Relaxed structures from a DFT study of the reaction Si3H8(g) → Si2H5* + SiH3* (dissociative adsorption) at the two atoms of one dimer (bare Ge and bare Ge) on otherwise H-covered Si(001)-2×1

They can include metastable forms and reference structures, such as a clean host or a free molecule. Learned potentials proposed many of the starting structures, and made any amorphous part.

A slab (Ge2H54Si113), relaxed in r2SCAN+rVV10 with the first 64 atoms held:
169
Lattice="15.3748 0 0 0 15.3748 0 0 0 27.5" pbc="T T F"
H 1.922 0.789 6
H 5.766 0.789 6
H 9.609 0.789 6
H 13.453 0.789 6
H 1.922 3.055 6
H 5.766 3.055 6
H 9.609 3.055 6
H 13.453 3.055 6
H 1.922 4.633 6
H 5.766 4.633 6
H 9.609 4.633 6
H 13.453 4.633 6
H 1.922 6.899 6
H 5.766 6.899 6
H 9.609 6.899 6
H 13.453 6.899 6
H 1.922 8.476 6
H 5.766 8.476 6
H 9.609 8.476 6
H 13.453 8.476 6
H 1.922 10.742 6
H 5.766 10.742 6
H 9.609 10.742 6
H 13.453 10.742 6
H 1.922 12.32 6
H 5.766 12.32 6
H 9.609 12.32 6
H 13.453 12.32 6
H 1.922 14.586 6
H 5.766 14.586 6
H 9.609 14.586 6
H 13.453 14.586 6
Si 1.922 1.922 6.968
Si 5.766 1.922 6.968
Si 9.609 1.922 6.968
Si 13.453 1.922 6.968
Si 1.922 5.766 6.968
Si 5.766 5.766 6.968
Si 9.609 5.766 6.968
Si 13.453 5.766 6.968
Si 1.922 9.609 6.968
Si 5.766 9.609 6.968
Si 9.609 9.609 6.968
Si 13.453 9.609 6.968
Si 1.922 13.453 6.968
Si 5.766 13.453 6.968
Si 9.609 13.453 6.968
Si 13.453 13.453 6.968
Si 0 1.922 8.327
Si 3.844 1.922 8.327
Si 7.687 1.922 8.327
Si 11.531 1.922 8.327
Si 0 5.766 8.327
Si 3.844 5.766 8.327
Si 7.687 5.766 8.327
Si 11.531 5.766 8.327
Si 0 9.609 8.327
Si 3.844 9.609 8.327
Si 7.687 9.609 8.327
Si 11.531 9.609 8.327
Si 0 13.453 8.327
Si 3.844 13.453 8.327
Si 7.687 13.453 8.327
Si 11.531 13.453 8.327
Si 3.877 0 9.684
Si 7.655 0 9.683
Si 11.568 0 9.681
Si 15.344 0 9.682
Si 3.872 3.843 9.682
Si 7.656 3.844 9.684
Si 11.566 3.844 9.684
Si 15.339 3.844 9.684
Si 3.875 7.688 9.685
Si 7.66 7.688 9.686
Si 11.566 7.687 9.688
Si 15.338 7.687 9.685
Si 3.873 11.532 9.682
Si 7.655 11.531 9.684
Si 11.564 11.53 9.686
Si 15.339 11.531 9.684
Si 1.923 0 10.958
Si 9.612 0.001 10.951
Si 1.919 3.844 10.958
Si 9.61 3.843 10.958
Si 1.919 7.687 10.958
Si 9.611 7.687 10.967
Si 1.919 11.531 10.958
Si 9.608 11.53 10.961
Si 5.767 -0.001 11.126
Si 13.457 0.002 11.122
Si 5.762 3.837 11.118
Si 13.453 3.848 11.129
Si 5.769 7.688 11.122
Si 13.454 7.687 11.134
Si 5.763 11.537 11.12
Si 13.453 11.527 11.128
Si 1.922 1.922 12.274
Si 9.618 1.919 12.269
Si 1.917 5.765 12.274
Si 9.644 5.764 12.285
Si 1.917 9.609 12.275
Si 9.645 9.609 12.29
Si 1.922 13.453 12.274
Si 9.613 13.456 12.268
Si 5.765 1.921 12.527
Si 13.454 1.922 12.524
Si 5.75 5.761 12.515
Si 13.438 5.764 12.537
Si 5.752 9.614 12.519
Si 13.439 9.61 12.536
Si 5.767 13.453 12.53
Si 13.457 13.455 12.519
Si 7.781 5.697 13.741
Si 7.783 9.68 13.749
Si 0.109 1.922 13.767
Si 3.735 1.921 13.767
Si 7.802 1.912 13.756
Si 11.427 1.925 13.767
Si 0.103 5.766 13.766
Si 3.729 5.764 13.768
Si 11.427 5.822 13.81
Si 0.103 9.608 13.766
Si 3.729 9.611 13.769
Si 11.431 9.555 13.812
Si 0.109 13.453 13.767
Si 3.735 13.453 13.768
Si 7.804 13.459 13.765
Si 11.428 13.458 13.755
Ge 8.653 7.685 14.74
Si 0.717 0 14.986
Si 3.126 0 14.987
Si 8.415 0.001 14.985
Si 10.822 0 14.981
Si 0.715 3.845 14.986
Si 3.123 3.842 14.987
Si 8.432 3.814 14.985
Si 10.842 3.858 14.978
Si 0.714 7.687 14.987
Si 3.124 7.687 14.986
Si 0.713 11.529 14.986
Si 3.122 11.533 14.988
Si 10.856 11.528 14.969
Si 8.445 11.558 14.997
Ge 11.089 7.688 15.369
H 0.184 0 16.38
H 3.662 0.001 16.381
H 7.875 0.004 16.377
H 0.183 3.843 16.381
H 3.662 3.845 16.381
H 7.865 3.816 16.366
H 11.349 3.835 16.384
H 0.185 7.685 16.383
H 3.665 7.687 16.379
H 7.754 7.763 16.438
H 0.18 11.531 16.381
H 3.66 11.531 16.382
H 7.888 11.539 16.382
H 11.388 11.578 16.364
H 11.356 15.37 16.376
H 8.922 5.918 17.47
H 9.905 9.972 17.62
Si 8.365 7.257 17.77
H 13.052 8.642 18.038
H 12.056 6.462 18.459
H 7.141 7.104 18.603
Si 9.917 8.821 18.557
Si 12.052 7.895 18.838
H 9.376 9.306 19.861
H 12.427 7.997 20.276

A slab (Ge2H54Si113), relaxed in r2SCAN+rVV10 with the first 64 atoms held:
169
Lattice="15.3748 0 0 0 15.3748 0 0 0 27.5" pbc="T T F"
H 1.922 0.789 6
H 5.766 0.789 6
H 9.609 0.789 6
H 13.453 0.789 6
H 1.922 3.055 6
H 5.766 3.055 6
H 9.609 3.055 6
H 13.453 3.055 6
H 1.922 4.633 6
H 5.766 4.633 6
H 9.609 4.633 6
H 13.453 4.633 6
H 1.922 6.899 6
H 5.766 6.899 6
H 9.609 6.899 6
H 13.453 6.899 6
H 1.922 8.476 6
H 5.766 8.476 6
H 9.609 8.476 6
H 13.453 8.476 6
H 1.922 10.742 6
H 5.766 10.742 6
H 9.609 10.742 6
H 13.453 10.742 6
H 1.922 12.32 6
H 5.766 12.32 6
H 9.609 12.32 6
H 13.453 12.32 6
H 1.922 14.586 6
H 5.766 14.586 6
H 9.609 14.586 6
H 13.453 14.586 6
Si 1.922 1.922 6.968
Si 5.766 1.922 6.968
Si 9.609 1.922 6.968
Si 13.453 1.922 6.968
Si 1.922 5.766 6.968
Si 5.766 5.766 6.968
Si 9.609 5.766 6.968
Si 13.453 5.766 6.968
Si 1.922 9.609 6.968
Si 5.766 9.609 6.968
Si 9.609 9.609 6.968
Si 13.453 9.609 6.968
Si 1.922 13.453 6.968
Si 5.766 13.453 6.968
Si 9.609 13.453 6.968
Si 13.453 13.453 6.968
Si 0 1.922 8.327
Si 3.844 1.922 8.327
Si 7.687 1.922 8.327
Si 11.531 1.922 8.327
Si 0 5.766 8.327
Si 3.844 5.766 8.327
Si 7.687 5.766 8.327
Si 11.531 5.766 8.327
Si 0 9.609 8.327
Si 3.844 9.609 8.327
Si 7.687 9.609 8.327
Si 11.531 9.609 8.327
Si 0 13.453 8.327
Si 3.844 13.453 8.327
Si 7.687 13.453 8.327
Si 11.531 13.453 8.327
Si 3.875 0 9.682
Si 7.651 0 9.681
Si 11.563 0 9.683
Si 15.342 0 9.684
Si 3.88 3.844 9.684
Si 7.654 3.844 9.685
Si 11.562 3.844 9.684
Si 15.346 3.843 9.682
Si 3.882 7.687 9.686
Si 7.653 7.687 9.688
Si 11.558 7.687 9.686
Si 15.344 7.687 9.684
Si 3.88 11.531 9.685
Si 7.653 11.531 9.684
Si 11.562 11.531 9.684
Si 15.346 11.532 9.682
Si 1.922 0 10.958
Si 9.606 0 10.952
Si 1.925 3.844 10.957
Si 9.608 3.846 10.961
Si 1.925 7.688 10.958
Si 9.608 7.688 10.967
Si 1.924 11.531 10.958
Si 9.607 11.53 10.959
Si 5.762 -0.001 11.123
Si 13.452 0.001 11.125
Si 5.767 3.849 11.13
Si 13.456 3.838 11.119
Si 5.766 7.687 11.136
Si 13.45 7.687 11.12
Si 5.767 11.525 11.131
Si 13.456 11.537 11.118
Si 1.922 1.922 12.274
Si 9.604 1.919 12.268
Si 1.927 5.765 12.273
Si 9.57 5.767 12.288
Si 1.927 9.609 12.275
Si 9.573 9.61 12.286
Si 1.922 13.453 12.273
Si 9.602 13.455 12.269
Si 5.764 1.921 12.521
Si 13.452 1.922 12.528
Si 5.785 5.765 12.54
Si 13.466 5.762 12.515
Si 5.786 9.609 12.541
Si 13.467 9.613 12.515
Si 5.766 13.452 12.524
Si 13.453 13.454 12.526
Si 11.434 5.7 13.741
Si 11.435 9.672 13.74
Si 0.109 1.922 13.767
Si 3.735 1.922 13.766
Si 7.792 1.921 13.759
Si 11.416 1.915 13.763
Si 0.114 5.763 13.766
Si 3.742 5.767 13.765
Si 7.792 5.831 13.821
Si 7.796 9.543 13.818
Si 0.113 9.611 13.769
Si 3.742 9.608 13.766
Si 7.793 13.45 13.767
Si 0.109 13.454 13.766
Si 3.736 13.453 13.766
Si 11.417 13.461 13.757
Ge 10.557 7.687 14.745
Si 0.718 0 14.986
Si 3.127 0 14.985
Si 8.397 0 14.981
Si 10.805 -0.001 14.984
Si 0.721 3.842 14.987
Si 3.129 3.846 14.985
Si 10.78 3.82 14.989
Si 8.369 3.853 14.97
Si 0.72 7.686 14.983
Si 3.129 7.687 14.987
Si 0.721 11.534 14.986
Si 3.129 11.529 14.985
Si 8.377 11.515 14.976
Si 10.787 11.556 14.983
Ge 8.123 7.688 15.41
H 0.182 -0.001 16.38
H 3.66 0 16.38
H 7.865 0.003 16.377
H 0.182 3.847 16.38
H 3.661 3.844 16.38
H 7.849 3.807 16.37
H 11.343 3.836 16.373
H 11.611 7.58 16.353
H 0.179 7.68 16.376
H 3.657 7.687 16.384
H 0.185 11.537 16.38
H 3.66 11.533 16.381
H 7.872 11.543 16.382
H 11.354 11.554 16.366
H 11.346 15.373 16.377
H 10.507 9.371 17.535
H 9.432 5.417 17.639
Si 11.174 8.064 17.755
H 14.044 9.373 18.175
Si 9.757 6.434 18.665
H 13.956 7.038 18.842
Si 13.231 8.332 18.848
H 8.526 7.065 19.192
H 10.488 5.778 19.782
H 12.963 8.738 20.25

A slab (Ge2H54Si113), relaxed in r2SCAN+rVV10 with the first 64 atoms held:
169
Lattice="15.3748 0 0 0 15.3748 0 0 0 27.5" pbc="T T F"
H 1.922 0.789 6
H 5.766 0.789 6
H 9.609 0.789 6
H 13.453 0.789 6
H 1.922 3.055 6
H 5.766 3.055 6
H 9.609 3.055 6
H 13.453 3.055 6
H 1.922 4.633 6
H 5.766 4.633 6
H 9.609 4.633 6
H 13.453 4.633 6
H 1.922 6.899 6
H 5.766 6.899 6
H 9.609 6.899 6
H 13.453 6.899 6
H 1.922 8.476 6
H 5.766 8.476 6
H 9.609 8.476 6
H 13.453 8.476 6
H 1.922 10.742 6
H 5.766 10.742 6
H 9.609 10.742 6
H 13.453 10.742 6
H 1.922 12.32 6
H 5.766 12.32 6
H 9.609 12.32 6
H 13.453 12.32 6
H 1.922 14.586 6
H 5.766 14.586 6
H 9.609 14.586 6
H 13.453 14.586 6
Si 1.922 1.922 6.968
Si 5.766 1.922 6.968
Si 9.609 1.922 6.968
Si 13.453 1.922 6.968
Si 1.922 5.766 6.968
Si 5.766 5.766 6.968
Si 9.609 5.766 6.968
Si 13.453 5.766 6.968
Si 1.922 9.609 6.968
Si 5.766 9.609 6.968
Si 9.609 9.609 6.968
Si 13.453 9.609 6.968
Si 1.922 13.453 6.968
Si 5.766 13.453 6.968
Si 9.609 13.453 6.968
Si 13.453 13.453 6.968
Si 0 1.922 8.327
Si 3.844 1.922 8.327
Si 7.687 1.922 8.327
Si 11.531 1.922 8.327
Si 0 5.766 8.327
Si 3.844 5.766 8.327
Si 7.687 5.766 8.327
Si 11.531 5.766 8.327
Si 0 9.609 8.327
Si 3.844 9.609 8.327
Si 7.687 9.609 8.327
Si 11.531 9.609 8.327
Si 0 13.453 8.327
Si 3.844 13.453 8.327
Si 7.687 13.453 8.327
Si 11.531 13.453 8.327
Si 3.878 0 9.685
Si 7.656 0 9.684
Si 11.565 -0.001 9.682
Si 15.342 -0.001 9.681
Si 3.874 3.843 9.684
Si 7.656 3.845 9.685
Si 11.563 3.845 9.687
Si 15.338 3.845 9.685
Si 3.875 7.686 9.685
Si 7.66 7.686 9.685
Si 11.567 7.687 9.686
Si 15.339 7.687 9.685
Si 3.874 11.532 9.682
Si 7.658 11.531 9.683
Si 11.565 11.531 9.685
Si 15.337 11.532 9.683
Si 9.611 0.001 10.956
Si 1.919 3.844 10.958
Si 9.608 3.848 10.965
Si 1.921 7.684 10.959
Si 9.612 7.687 10.963
Si 1.918 11.533 10.953
Si 9.611 11.532 10.96
Si 1.921 15.372 10.955
Si 5.768 0 11.127
Si 5.764 3.839 11.122
Si 13.452 3.85 11.131
Si 5.769 7.684 11.122
Si 13.455 7.688 11.132
Si 5.765 11.539 11.117
Si 13.452 11.526 11.13
Si 13.455 15.373 11.12
Si 1.918 1.919 12.269
Si 9.614 1.921 12.273
Si 1.918 5.763 12.28
Si 9.647 5.772 12.292
Si 1.913 9.611 12.266
Si 9.653 9.608 12.281
Si 1.922 13.452 12.273
Si 9.615 13.455 12.273
Si 5.769 1.922 12.53
Si 13.452 1.919 12.518
Si 5.756 5.761 12.525
Si 13.435 5.769 12.538
Si 5.759 9.612 12.509
Si 13.435 9.608 12.538
Si 5.769 13.453 12.53
Si 13.453 13.453 12.522
Si 3.732 9.619 13.749
Si 7.791 9.669 13.735
Si 0.103 1.917 13.761
Si 3.731 1.916 13.759
Si 7.803 1.917 13.769
Si 11.429 1.922 13.763
Si 7.787 5.715 13.758
Si 0.1 5.768 13.767
Si 3.732 5.755 13.778
Si 11.43 5.839 13.817
Si 11.428 9.541 13.816
Si 0.102 9.608 13.763
Si 0.108 13.451 13.765
Si 3.736 13.452 13.767
Si 7.803 13.458 13.768
Si 11.427 13.451 13.766
Ge 8.693 7.697 14.75
Si 0.716 -0.001 14.984
Si 3.124 -0.001 14.985
Si 8.416 0 14.99
Si 10.824 0 14.983
Si 0.7 3.84 14.981
Si 3.104 3.825 14.982
Si 8.453 3.825 14.986
Si 10.859 3.861 14.968
Si 0.715 7.69 14.988
Si 3.123 7.699 14.96
Si 0.716 11.528 14.984
Si 3.124 11.53 14.983
Si 8.44 11.547 14.987
Si 10.849 11.514 14.971
Ge 11.121 7.691 15.421
H 5.494 5.556 16.195
H 3.69 7.745 16.345
H 0.182 0 16.379
H 3.661 0.005 16.378
H 7.878 0.001 16.383
H 11.358 0.001 16.378
H 0.173 3.834 16.378
H 3.622 3.783 16.383
H 7.917 3.841 16.38
H 11.364 3.829 16.374
H 0.199 7.692 16.39
H 7.652 7.848 16.399
H 0.185 11.529 16.38
H 3.666 11.519 16.376
H 7.884 11.515 16.373
H 11.357 11.544 16.376
Si 5.672 5.765 17.657
Si 7.254 7.487 17.834
H 2.492 5.791 17.977
H 6.254 4.528 18.238
H 6.728 8.762 18.382
H 8.517 7.122 18.516
Si 3.659 6.303 18.739
H 3.53 7.771 18.907
H 3.673 5.673 20.085
